Relaxed structures from a DFT study of the gas-phase reaction MoOF4 + HOSiH2OSiH2OH → Mo(OSiH2OSiH2OH)(OH)F4; second reactant: a molecular model of a pair of neighbouring silanols, surface modeled: silica

They can include metastable forms and fragments. Learned potentials proposed many of the starting structures.

A free molecule (4 F, 6 H, 1 Mo, 4 O and 2 Si atoms, singlet), relaxed in ωB97X-D3(BJ):
17
pbc="F F F"
Mo -1.667 1.133 0.313
F -3.294 0.733 1.025
F -1.373 2.6 1.397
F -2.452 2.335 -0.847
F 0.017 1.622 -0.447
O -1.66 -0.165 -0.936
H -0.917 -0.48 -1.52
O -0.755 0.129 1.546
Si 0.728 -0.574 1.782
H 1.71 0.512 1.983
H 0.608 -1.482 2.936
O 1.102 -1.444 0.457
Si 1.709 -1.382 -1.059
H 3.036 -0.726 -1.031
H 1.734 -2.75 -1.601
O 0.697 -0.511 -2.052
H 0.777 0.451 -1.945

The reactants' complex (4 F, 6 H, 1 Mo, 4 O and 2 Si atoms, singlet), relaxed in ωB97X-D3(BJ):
17
pbc="F F F"
Mo -0.114 -0.198 2.274
F -1.757 -0.12 1.37
F 0.344 -1.517 1.054
F -0.486 1.497 2.881
F 1.672 0.069 2.598
O -0.537 -1.104 3.567
O -1.767 0.25 -1.462
H -2.067 -0.03 -0.587
Si -0.733 -0.75 -2.261
H -0.917 -0.509 -3.706
H -0.966 -2.163 -1.886
O 0.819 -0.356 -1.886
Si 1.579 0.585 -0.808
H 2.626 -0.146 -0.079
H 2.08 1.803 -1.48
O 0.488 1.093 0.377
H -0.264 1.596 0.035
